Relaxed structures from a DFT study of interstitial H in amorphous In-Ga-Zn oxide (In:Ga:Zn = 3:1:2)

They can include metastable forms and reference structures, such as a clean host or a free molecule. Learned potentials proposed many of the starting structures, and made any amorphous part.

A periodic cell (Ga12HIn36O96Zn24, charge +1), relaxed in r2SCAN:
169
Lattice="12.9662 0 0 0 12.9662 0 0 0 12.9662" pbc="T T T"
Ga 0.417 0.297 0.063
Zn 4.524 6.955 0.118
O 6.848 8.647 0.147
Ga 8.934 11.731 0.299
Zn 3.487 12.405 0.278
O 8.716 3.066 0.431
In 10.515 2.105 0.452
In 12.156 5.359 0.678
Zn 7.304 1.777 0.752
O 1.028 4.395 0.832
O 5.971 5.832 0.973
O 4.963 11.222 1.032
O 12.303 12.104 0.988
O 1.875 0.006 1.213
Zn 8.67 4.806 1.169
In 10.995 9.359 1.26
O 7.626 12.867 1.434
Zn 4.94 4.262 1.499
In 0.819 10.69 1.523
O 11.861 7.292 1.769
O 9.184 8.374 1.849
O 1.622 8.585 1.78
In 3.583 9.697 1.786
O 6.159 2.808 1.913
O 10.601 4.724 1.949
O 4.549 7.939 1.884
O 9.71 11.163 1.901
In 6.853 7.649 1.958
O 10.317 1.352 2.483
Ga 1.764 4.205 2.535
O 3.441 4.981 2.628
O 8.182 5.951 2.627
In 5.944 12.018 2.685
In 10.111 6.796 2.906
Zn 0.551 7.376 2.87
O 12.12 10.201 2.904
In 11.339 12.319 2.854
O 4.343 0.543 3.013
O 6.917 9.826 2.956
O 2.378 10.934 3.038
In 2.235 0.463 3.239
Zn 8.68 0.49 3.161
Zn 10.22 3.24 3.162
O 0.553 5.432 3.309
O 1.584 2.56 3.375
In 8.912 10.066 3.611
In 5.529 2.078 3.731
In 4.025 6.714 3.66
O 0.022 0.118 3.943
O 6.123 7.043 3.921
O 6.959 0.486 4.081
O 8.584 3.373 4.238
In 7.15 5.074 4.199
O 9.73 12.063 4.348
Zn 12.964 2.075 4.428
O 10.07 8.511 4.498
Zn 2.04 9.588 4.467
O 5.477 3.918 4.622
O 5.262 11.196 4.631
O 11.544 3.357 4.675
Ga 12.392 5.016 4.694
O 10.754 5.872 4.65
O 0.63 8.221 4.672
O 3.822 8.688 4.692
In 5.996 9.126 4.743
Zn 11.889 9.34 4.683
O 2.418 0.309 5.41
O 3.542 6.16 5.636
O 7.772 10.333 5.591
In 6.85 12.227 5.796
In 9.598 3.903 5.924
In 3.67 11.666 5.891
O 8.073 5.607 5.992
O 11.803 10.717 6.024
O 1.709 10.79 5.989
In 0.273 12.377 5.967
O 0.309 5.584 6.186
In 10.132 7.056 6.24
O 0.23 1.712 6.336
In 4.193 4.33 6.325
Ga 0.586 7.383 6.372
In 10.094 11.871 6.477
O 4.273 2.248 6.622
O 6.172 8.08 6.609
O 8.432 0.139 6.824
In 4.043 7.891 6.83
O 11.894 8.014 6.911
In 2.211 1.811 6.958
O 5.235 12.549 7.086
O 10.462 5.16 7.284
Ga 7.031 6.492 7.275
Zn 7.91 9.426 7.311
O 2.208 3.89 7.499
O 1.939 8.015 7.46
O 3.901 10.112 7.455
O 11.732 12.851 7.542
O 9.917 2.538 7.617
O 5.581 5.202 7.579
O 8.758 7.714 7.568
Zn 11.844 1.853 7.775
Zn 1.957 10.016 7.818
Zn 0.428 4.74 7.92
O 9.652 10.414 8.009
In 11.65 9.686 8.13
Ga 8.658 1.295 8.213
In 5.28 1.41 8.276
O 1.674 0.831 8.745
O 7.172 2.297 8.668
O 0.426 10.639 8.706
Ga 10.405 4.226 8.849
O 12.171 3.558 8.934
O 4.364 7.559 8.913
O 6.931 10.073 8.911
In 5.087 11.099 8.904
O 0.504 6.254 9.19
O 7.131 6.565 9.166
Zn 2.642 3.633 9.334
Zn 9.055 7.162 9.439
In 0.061 12.53 9.424
In 2.373 7.145 9.51
In 5.217 5.554 9.623
O 8.812 0.191 9.719
O 4.167 2.495 9.664
O 5.676 12.888 9.692
O 10.492 5.914 9.918
O 11.65 1.184 10.031
O 11.5 8.582 9.959
In 8.854 10.537 10.031
O 3.149 11.456 9.967
In 6.247 8.351 10.141
O 9.239 3.576 10.189
O 3.168 5.294 10.186
Ga 12.091 6.859 10.236
O 10.942 11.397 10.297
Ga 7.521 3.006 10.374
H 3.499 12.213 10.5
Zn 2.319 1.12 10.602
O 8.399 8.567 10.604
Ga 10.354 0.128 10.748
O 1.974 8.721 10.797
O 1.602 3.074 10.931
O 6.271 4.209 10.936
Zn 7.113 12.96 10.883
In 12.526 2.845 10.993
O 5.006 9.893 11.02
Ga 3.143 10.053 11.212
O 0.922 12.832 11.33
O 5.477 6.846 11.361
Zn 11.593 9.925 11.387
Zn 9.735 4.958 11.533
In 4.866 2.353 11.633
O 6.908 1.742 11.69
O 3.776 0.582 11.786
O 7.702 11.379 11.822
O 12.706 6.6 11.977
O 11.268 4.016 12.204
In 2.365 4.675 12.188
Zn 6.825 5.691 12.181
O 9.826 0.268 12.496
O 9.881 9.969 12.502
O 8.687 6.149 12.572
Zn 8.677 8.31 12.572
Zn 6.134 10.342 12.63
O 2.69 6.645 12.699
In 1.164 8.021 12.686
O 12.482 1.86 12.918
O 3.967 3.626 12.918
O 12.708 9.557 12.909
O 2.634 10.465 12.95

A periodic cell (Ga12HIn36O96Zn24, charge +1), relaxed in HSE06:
169
Lattice="12.9662 0 0 0 12.9662 0 0 0 12.9662" pbc="T T T"
Ga 0.47 0.319 0.08
Zn 4.509 6.95 0.111
O 6.867 8.644 0.18
Ga 8.932 11.719 0.297
Zn 3.506 12.423 0.303
In 10.524 2.053 0.461
O 8.752 3.036 0.468
Zn 7.313 1.771 0.742
In 12.142 5.348 0.676
O 1.027 4.428 0.845
O 5.956 5.837 0.965
O 4.965 11.208 1.043
O 12.383 12.113 1.018
O 1.935 0.122 1.218
Zn 8.703 4.799 1.165
In 10.976 9.32 1.285
O 7.617 12.851 1.423
Zn 4.926 4.264 1.49
In 0.802 10.633 1.52
O 1.608 8.555 1.747
O 11.824 7.275 1.785
In 3.569 9.692 1.76
O 6.139 2.795 1.882
O 4.532 7.945 1.883
O 9.715 11.181 1.899
O 10.61 4.724 1.964
In 6.846 7.634 1.963
O 9.171 8.396 1.97
O 10.334 1.325 2.488
Ga 1.758 4.23 2.548
O 3.438 4.998 2.636
O 8.175 5.938 2.624
In 5.939 11.993 2.697
In 10.095 6.782 2.939
Zn 0.526 7.385 2.874
O 12.105 10.182 2.897
In 11.362 12.297 2.852
O 4.362 0.539 3.036
O 6.907 9.855 2.975
O 2.358 10.903 2.997
Zn 8.701 0.403 3.132
In 2.253 0.515 3.238
Zn 10.222 3.218 3.171
O 0.554 5.445 3.336
O 1.58 2.586 3.384
In 8.912 10.038 3.609
In 5.577 2.061 3.702
In 4.036 6.719 3.662
O 0.019 0.119 3.949
O 6.125 7.048 3.906
O 6.974 0.458 4.072
O 8.591 3.392 4.242
In 7.148 5.07 4.196
O 9.751 12.017 4.348
Zn 12.96 2.076 4.428
Zn 2.05 9.601 4.471
O 5.5 3.882 4.616
O 10.079 8.52 4.551
O 5.245 11.197 4.642
O 11.547 3.368 4.681
Ga 12.384 5.025 4.707
O 10.745 5.88 4.673
O 0.627 8.236 4.679
O 3.821 8.675 4.703
In 5.981 9.137 4.74
Zn 11.883 9.358 4.699
O 2.432 0.333 5.395
O 3.576 6.148 5.631
O 7.743 10.328 5.584
In 6.854 12.222 5.791
In 9.579 3.929 5.924
In 3.677 11.7 5.9
O 8.035 5.582 5.993
O 11.825 10.736 6.038
O 1.724 10.826 5.982
In 0.275 12.391 5.958
O 0.283 5.608 6.202
O 0.236 1.699 6.334
In 4.218 4.324 6.317
In 10.163 7.078 6.261
Ga 0.58 7.401 6.375
In 10.109 11.872 6.474
O 6.15 8.071 6.589
O 4.26 2.266 6.661
O 8.442 0.124 6.816
In 4.034 7.889 6.824
O 11.904 8.04 6.941
In 2.208 1.825 6.952
O 5.247 12.569 7.072
O 10.434 5.17 7.287
Ga 7.011 6.489 7.26
Zn 7.908 9.416 7.291
O 2.196 3.886 7.507
O 8.745 7.701 7.544
O 1.941 8.023 7.457
O 3.895 10.141 7.46
O 11.738 12.855 7.541
O 9.903 2.546 7.595
O 5.567 5.201 7.591
Zn 11.827 1.857 7.755
Zn 1.945 10.027 7.801
Zn 0.432 4.748 7.933
O 9.654 10.411 7.985
Ga 8.649 1.302 8.188
In 11.652 9.713 8.152
In 5.273 1.41 8.284
O 7.159 2.296 8.647
O 1.707 0.831 8.728
O 0.423 10.668 8.717
Ga 10.401 4.229 8.843
O 12.155 3.55 8.937
O 4.352 7.567 8.9
O 6.914 10.076 8.891
In 5.083 11.112 8.894
O 7.11 6.584 9.146
O 0.515 6.257 9.213
Zn 2.658 3.636 9.337
Zn 9.037 7.159 9.416
In 0.113 12.566 9.416
In 2.378 7.149 9.518
In 5.214 5.572 9.623
O 8.815 0.233 9.709
O 4.146 2.454 9.687
O 5.702 12.88 9.667
O 10.488 5.922 9.91
O 11.668 1.149 10.042
O 11.512 8.579 9.951
In 8.82 10.534 9.993
O 3.191 11.478 10.007
In 6.226 8.357 10.107
O 9.219 3.593 10.166
O 3.178 5.301 10.176
Ga 12.086 6.858 10.236
Ga 7.507 3.014 10.344
O 10.846 11.348 10.314
Zn 2.363 1.127 10.597
O 8.376 8.577 10.571
H 3.554 12.219 10.551
Ga 10.349 0.106 10.732
O 1.992 8.72 10.805
Zn 7.127 0.006 10.875
O 1.586 3.091 10.931
O 6.266 4.218 10.912
In 12.523 2.824 10.994
O 5.011 9.877 11.029
Ga 3.151 10.059 11.224
O 5.482 6.865 11.349
O 0.943 12.871 11.33
Zn 11.543 9.892 11.405
Zn 9.75 4.947 11.52
In 4.871 2.356 11.64
O 6.906 1.762 11.674
O 3.823 0.571 11.788
O 7.717 11.373 11.81
O 12.673 6.608 11.989
O 11.279 4.008 12.196
In 2.355 4.668 12.187
Zn 6.812 5.697 12.176
O 9.84 0.24 12.488
Zn 8.653 8.286 12.525
O 8.686 6.132 12.564
O 9.868 9.894 12.552
Zn 6.143 10.329 12.632
O 2.677 6.638 12.661
In 1.148 8.008 12.668
O 12.476 1.847 12.915
O 3.963 3.635 12.896
O 12.684 9.531 12.919
O 2.627 10.481 12.952

A periodic cell (Ga12HIn36O96Zn24, charge -1), relaxed in r2SCAN:
169
Lattice="12.9662 0 0 0 12.9662 0 0 0 12.9662" pbc="T T T"
Ga 0.708 0.458 0.131
Zn 4.521 6.988 0.07
O 6.814 8.64 0.112
Ga 8.914 11.79 0.222
In 10.518 2.036 0.361
O 8.731 3.035 0.448
Zn 7.279 1.778 0.699
In 12.137 5.351 0.66
O 0.98 4.342 0.866
O 5.96 5.849 0.931
Zn 4.005 0.184 0.987
Zn 8.701 4.816 1.091
O 4.931 11.217 1.084
O 2.151 0.588 1.242
In 10.881 9.331 1.229
O 12.666 12.259 1.159
O 7.652 12.911 1.431
Zn 4.903 4.312 1.517
In 0.739 10.515 1.527
O 11.783 7.287 1.744
In 3.546 9.732 1.733
O 6.086 2.792 1.833
O 4.554 7.981 1.839
O 9.766 11.216 1.795
O 10.571 4.74 1.927
In 6.871 7.645 1.914
O 1.572 8.517 1.906
O 9.104 8.43 1.969
O 10.348 1.329 2.419
Ga 1.698 4.172 2.582
O 3.387 4.966 2.649
O 8.167 5.928 2.567
In 6.047 11.92 2.711
O 4.388 0.5 2.9
In 10.076 6.787 2.917
Zn 0.453 7.322 2.914
O 6.915 9.886 2.943
O 12.022 10.189 2.902
O 2.304 10.997 2.931
In 11.403 12.341 2.882
Zn 8.697 0.476 3.116
Zn 10.174 3.22 3.087
In 2.058 0.49 3.299
O 0.467 5.404 3.297
O 1.457 2.601 3.524
In 4.006 6.739 3.586
In 8.938 10.065 3.571
In 5.572 2.053 3.682
O 6.125 7.058 3.856
O 6.962 0.463 4.077
O 12.95 0.122 4.184
O 8.542 3.357 4.196
In 7.151 5.081 4.169
O 9.688 12.041 4.253
Zn 2 9.56 4.354
O 10.028 8.481 4.524
O 11.422 3.328 4.635
O 5.484 3.904 4.56
O 10.748 5.865 4.632
O 3.8 8.689 4.602
Zn 12.856 2.025 4.712
Ga 12.35 4.948 4.705
O 0.557 8.214 4.697
In 5.976 9.129 4.705
Zn 11.839 9.315 4.695
O 5.234 11.199 4.654
O 2.551 0.436 5.299
O 3.598 6.161 5.577
O 7.768 10.351 5.553
O 1.738 10.772 5.835
In 6.791 12.22 5.82
In 9.587 3.83 5.903
In 3.625 11.733 5.886
O 8.079 5.61 5.955
O 0.316 5.564 6.141
O 11.636 10.626 6.067
In 10.104 7.019 6.233
In 4.232 4.346 6.306
In 0.242 12.166 6.306
Ga 0.501 7.358 6.405
In 9.99 11.889 6.382
O 6.157 8.026 6.525
O 4.309 2.257 6.556
O 0.246 2.552 6.565
O 8.351 0.163 6.798
In 2.197 1.881 6.823
In 4.022 7.903 6.754
O 11.505 0.199 6.987
O 11.83 7.976 6.98
O 5.224 12.584 7.139
O 10.44 5.142 7.237
Ga 7.04 6.476 7.262
Zn 7.846 9.406 7.251
O 3.863 10.105 7.344
O 1.925 7.99 7.399
O 8.734 7.737 7.543
O 9.87 2.584 7.65
O 2.394 3.931 7.576
O 5.661 5.14 7.562
Zn 1.944 9.973 7.742
Zn 0.442 4.503 7.756
O 1.483 0.227 7.899
Zn 11.894 1.841 7.895
O 9.517 10.516 8.07
Ga 8.759 1.215 8.234
In 11.49 9.694 8.155
In 5.257 1.517 8.252
O 0.31 10.735 8.272
O 6.585 10.013 8.654
O 7.217 2.105 8.763
Ga 10.376 4.253 8.824
O 4.335 7.502 8.817
In 4.824 11.169 8.888
O 12.12 3.629 9.012
O 0.466 6.177 9.05
O 7.124 6.576 9.155
Zn 2.668 3.621 9.428
In 2.33 7.05 9.395
Zn 9.033 7.327 9.452
O 9.259 0.048 9.571
O 4.486 2.925 9.626
In 5.236 5.442 9.612
In 0.592 12.319 9.631
H 6.917 12.267 9.636
O 4.741 0.119 9.737
In 8.256 10.946 9.802
O 12.044 1.091 9.885
O 10.43 5.973 9.881
O 11.466 8.522 9.928
O 2.734 11.235 9.851
In 6.079 8.358 9.967
O 9.287 3.572 10.207
O 3.198 5.344 10.242
Ga 12.115 6.799 10.158
Ga 7.604 2.949 10.39
O 8.218 8.837 10.416
O 11.701 11.458 10.387
Ga 10.73 0.016 10.653
O 1.884 8.566 10.718
In 12.59 2.851 10.953
O 1.614 3.209 10.953
O 6.441 4.258 10.993
O 4.892 9.969 10.957
Zn 3.229 12.962 10.95
Ga 3.003 9.959 11.148
Zn 6.317 12.906 11.149
O 5.454 6.874 11.306
Zn 11.489 9.84 11.35
O 1.41 0.03 11.45
Zn 9.775 4.997 11.504
O 6.956 1.721 11.644
In 4.962 2.613 11.637
O 12.745 6.545 11.923
O 7.518 11.461 11.942
Zn 6.868 5.819 12.149
O 4.616 0.577 12.236
O 11.261 3.982 12.205
In 2.293 4.74 12.213
Zn 8.563 8.449 12.319
O 9.967 0.187 12.359
O 9.829 9.962 12.438
O 8.733 6.244 12.521
Zn 6.023 10.318 12.642
In 1.169 8.033 12.688
O 12.467 1.762 12.777
O 3.913 3.696 12.942
O 2.668 6.649 12.853
O 12.602 9.482 12.933
O 2.459 10.099 12.911

A periodic cell (Ga12HIn36O96Zn24, charge -1), relaxed in HSE06:
169
Lattice="12.9662 0 0 0 12.9662 0 0 0 12.9662" pbc="T T T"
Ga 0.721 0.453 0.124
Zn 4.516 6.989 0.073
O 6.817 8.642 0.141
Ga 8.924 11.784 0.218
In 10.534 1.997 0.378
O 8.773 3.002 0.532
In 12.12 5.356 0.65
Zn 7.292 1.777 0.702
O 0.975 4.396 0.881
O 5.949 5.846 0.923
Zn 3.995 0.164 0.998
Zn 8.728 4.819 1.091
O 4.926 11.202 1.103
In 10.882 9.332 1.238
O 12.689 12.252 1.161
O 2.146 0.587 1.263
O 7.646 12.899 1.434
Zn 4.886 4.312 1.515
In 0.74 10.501 1.526
O 11.761 7.287 1.747
In 3.535 9.712 1.712
O 6.075 2.792 1.817
O 9.767 11.224 1.799
O 10.584 4.751 1.938
In 6.862 7.621 1.914
O 4.54 7.975 1.852
O 1.554 8.495 1.863
O 9.109 8.435 1.978
O 10.373 1.308 2.433
Ga 1.688 4.204 2.594
O 8.163 5.927 2.575
O 3.384 4.981 2.662
In 6.036 11.91 2.721
O 4.407 0.507 2.903
In 10.066 6.792 2.916
Zn 0.434 7.336 2.91
O 12.025 10.191 2.894
O 2.307 10.944 2.915
In 11.427 12.331 2.883
O 6.916 9.893 2.962
Zn 8.717 0.414 3.098
Zn 10.169 3.212 3.087
In 2.054 0.549 3.308
O 0.474 5.425 3.33
O 1.439 2.626 3.516
In 4.019 6.731 3.607
In 8.933 10.057 3.57
In 5.613 2.042 3.658
O 6.125 7.055 3.847
O 6.97 0.443 4.077
O 12.961 0.13 4.181
O 8.544 3.371 4.201
In 7.149 5.075 4.172
O 9.709 12.006 4.256
Zn 2.01 9.562 4.365
O 10.025 8.495 4.526
O 11.412 3.347 4.643
O 5.506 3.865 4.576
O 10.742 5.891 4.63
O 3.801 8.664 4.621
Zn 12.842 2.035 4.718
Ga 12.334 4.963 4.71
O 0.553 8.227 4.698
In 5.965 9.131 4.702
Zn 11.831 9.329 4.697
O 5.224 11.196 4.656
O 2.579 0.463 5.288
O 3.638 6.135 5.592
O 7.745 10.35 5.552
O 1.741 10.804 5.827
In 6.788 12.214 5.818
In 9.573 3.833 5.903
In 3.625 11.748 5.875
O 8.05 5.6 5.955
O 11.646 10.636 6.077
O 0.285 5.575 6.154
In 10.111 7.027 6.231
In 4.255 4.323 6.328
In 0.239 12.174 6.317
Ga 0.495 7.364 6.399
In 10.001 11.892 6.382
O 6.141 8.02 6.508
O 4.301 2.254 6.624
O 0.255 2.541 6.567
O 8.352 0.139 6.797
In 2.198 1.881 6.832
In 4.018 7.891 6.755
O 11.503 0.212 6.956
O 11.826 7.986 6.975
O 5.218 12.566 7.131
O 10.402 5.15 7.227
Zn 7.844 9.403 7.239
Ga 7.03 6.483 7.251
O 3.85 10.104 7.324
O 1.922 7.984 7.392
O 8.732 7.734 7.521
O 9.847 2.59 7.634
O 2.388 3.922 7.582
O 5.655 5.143 7.588
Zn 1.929 9.97 7.714
Zn 0.448 4.507 7.763
O 1.484 0.226 7.894
Zn 11.889 1.844 7.893
In 11.503 9.698 8.148
O 9.535 10.514 8.066
Ga 8.755 1.21 8.222
In 5.246 1.453 8.283
O 0.309 10.748 8.277
O 6.578 9.994 8.648
O 7.198 2.079 8.751
Ga 10.361 4.264 8.811
O 4.323 7.526 8.819
In 4.816 11.12 8.869
O 12.094 3.637 9.008
O 0.47 6.189 9.07
O 7.115 6.617 9.14
Zn 2.685 3.619 9.439
In 2.329 7.049 9.4
Zn 9.03 7.346 9.433
O 9.308 0.063 9.547
In 5.234 5.524 9.607
In 0.62 12.324 9.64
H 7.008 12.274 9.588
O 4.384 2.733 9.684
O 4.838 0.012 9.767
In 8.26 10.952 9.77
O 12.066 1.102 9.882
O 10.429 5.991 9.871
O 11.476 8.542 9.92
O 2.74 11.232 9.857
In 6.093 8.379 9.976
O 9.237 3.609 10.173
O 3.228 5.346 10.22
Ga 12.11 6.815 10.158
Ga 7.565 2.964 10.351
O 8.226 8.86 10.415
O 11.75 11.485 10.425
Ga 10.754 0.026 10.648
O 1.881 8.562 10.711
In 12.57 2.86 10.949
O 1.558 3.296 10.945
O 6.38 4.257 10.938
Zn 3.278 12.945 10.949
O 4.889 9.95 10.961
Ga 3.003 9.948 11.142
Zn 6.356 12.912 11.17
O 5.471 6.904 11.306
O 1.446 0.057 11.444
Zn 11.499 9.854 11.354
Zn 9.782 4.995 11.48
O 6.957 1.755 11.642
In 4.953 2.606 11.66
O 12.711 6.569 11.932
O 7.519 11.458 11.95
Zn 6.849 5.798 12.138
O 11.253 3.975 12.205
In 2.287 4.749 12.218
O 9.97 0.183 12.349
O 4.625 0.585 12.256
Zn 8.548 8.486 12.323
O 8.712 6.198 12.517
O 9.84 9.965 12.454
In 1.157 8.032 12.677
Zn 6.021 10.319 12.652
O 12.469 1.75 12.766
O 2.667 6.662 12.791
O 3.901 3.707 12.934
O 12.597 9.479 12.943
O 2.461 10.096 12.9

A periodic cell (Ga12HIn36O96Zn24, charge -1), relaxed in r2SCAN:
169
Lattice="12.9662 0 0 0 12.9662 0 0 0 12.9662" pbc="T T T"
Ga 0.744 0.613 0.128
O 6.757 8.554 0.099
Ga 9.075 11.84 0.125
In 10.489 2.043 0.393
O 8.738 3.109 0.616
In 12.128 5.423 0.642
Zn 7.287 1.88 0.684
O 6.074 5.577 0.835
O 0.953 4.393 0.882
O 5.824 11.796 0.939
Zn 3.991 1.386 1.052
Zn 8.703 4.94 1.096
H 6.693 12.305 1.12
O 7.981 0.122 1.174
In 11.013 9.426 1.195
O 12.806 12.383 1.227
O 2.122 1.003 1.257
Zn 4.841 4.266 1.504
In 0.9 10.623 1.5
O 9.266 8.36 1.571
In 3.653 9.335 1.65
O 5.696 2.463 1.673
O 11.909 7.344 1.719
O 4.492 7.49 1.794
O 9.8 11.208 1.79
O 10.581 4.834 1.938
In 6.754 7.511 1.922
O 1.639 8.563 1.891
O 10.376 1.355 2.443
Ga 1.624 4.128 2.602
O 8.178 6.034 2.61
O 3.354 4.807 2.663
In 4.603 11.61 2.679
In 10.126 6.879 2.838
Zn 0.509 7.357 2.917
O 12.148 10.259 2.854
In 11.405 12.369 2.873
Zn 8.639 0.411 3.017
O 4.114 0.652 3.035
Zn 10.149 3.261 3.047
O 6.973 9.407 2.959
O 2.236 11.273 3.045
In 1.881 0.544 3.315
O 0.521 5.447 3.343
In 8.853 10.101 3.494
O 1.327 2.629 3.613
In 5.582 1.991 3.737
In 3.936 6.547 3.69
O 6.004 6.879 3.929
O 6.98 0.53 4.031
O 8.52 3.418 4.164
In 7.155 5.101 4.196
O 9.656 12.03 4.225
O 12.837 0.172 4.253
Zn 2.051 9.625 4.323
O 10.047 8.566 4.361
O 5.481 3.871 4.525
O 11.369 3.407 4.643
O 10.804 5.992 4.582
O 3.761 8.585 4.609
Zn 11.867 9.391 4.629
Ga 12.348 5.001 4.708
O 0.58 8.264 4.681
In 5.938 9.048 4.698
O 5.105 11.148 4.686
Zn 12.747 2.06 4.792
O 2.378 0.392 5.387
O 7.698 10.351 5.5
In 6.745 12.228 5.646
O 3.54 6.07 5.681
In 9.566 3.854 5.885
O 8.125 5.678 5.94
O 1.719 10.709 5.896
In 3.549 11.737 6.008
O 11.671 10.652 6.062
O 0.302 5.592 6.165
In 10.123 7.073 6.187
In 4.291 4.27 6.331
In 9.997 11.908 6.336
In 0.279 12.209 6.303
Ga 0.512 7.389 6.374
O 4.352 2.196 6.647
O 0.23 2.593 6.615
O 6.14 8.07 6.567
O 8.293 0.099 6.762
In 4.002 7.867 6.777
In 2.192 1.888 6.86
O 11.501 0.188 7.027
O 11.843 8.006 6.976
O 5.207 12.497 7.102
O 10.432 5.175 7.197
Ga 7.098 6.554 7.238
Zn 7.875 9.496 7.234
O 1.925 7.936 7.431
O 3.859 10.058 7.432
O 5.738 5.164 7.504
O 8.767 7.808 7.51
O 9.83 2.582 7.612
O 2.428 3.909 7.593
Zn 0.465 4.511 7.757
Zn 1.936 9.893 7.772
O 1.47 0.249 7.948
Zn 11.852 1.872 7.879
Ga 8.688 1.208 8.141
In 11.545 9.749 8.14
O 9.559 10.534 8.056
In 5.296 1.298 8.298
O 0.387 10.736 8.365
O 7.179 2.184 8.642
Ga 10.358 4.303 8.784
O 6.777 10.074 8.787
O 4.347 7.525 8.858
In 4.925 11.085 8.925
O 12.082 3.669 8.993
O 0.525 6.139 9.132
O 7.171 6.661 9.134
Zn 2.636 3.492 9.433
Zn 9.107 7.393 9.429
In 5.255 5.621 9.483
In 2.373 7.014 9.476
O 9.086 0.06 9.559
In 0.551 12.391 9.65
O 5.704 12.788 9.748
O 11.987 1.139 9.842
O 3.916 2.016 9.765
O 10.455 6.005 9.843
O 11.498 8.558 9.912
In 8.455 10.874 9.886
O 2.994 11.475 9.941
Ga 12.133 6.831 10.141
In 6.234 8.396 10.132
O 9.253 3.625 10.163
O 3.308 5.185 10.178
O 11.588 11.484 10.219
Ga 7.601 2.923 10.289
Ga 10.66 0.066 10.531
O 1.947 8.702 10.616
O 8.346 8.781 10.571
O 6.288 4.189 10.728
Zn 3.244 0.256 10.884
In 12.483 2.9 10.938
O 1.497 3.263 10.938
O 4.982 9.921 11.025
Ga 3.097 10.064 11.137
O 5.504 6.81 11.285
Zn 11.546 9.914 11.303
O 1.386 0.053 11.458
In 4.946 2.673 11.498
Zn 9.783 5.036 11.458
O 6.966 1.83 11.647
Zn 6.291 12.92 11.57
O 7.63 11.491 11.79
O 12.727 6.641 11.919
Zn 6.895 5.677 12.024
O 11.226 4.05 12.212
In 2.232 4.701 12.204
O 10.078 0.253 12.268
O 4.528 0.723 12.257
O 9.905 10.145 12.379
O 8.688 6.195 12.47
Zn 8.649 8.45 12.54
O 2.66 6.665 12.587
In 1.191 8.117 12.594
Zn 6.176 10.307 12.705
O 12.433 1.848 12.769
O 3.823 3.565 12.932
Zn 4.538 6.769 12.946
O 12.7 9.625 12.88
O 2.55 10.062 12.899
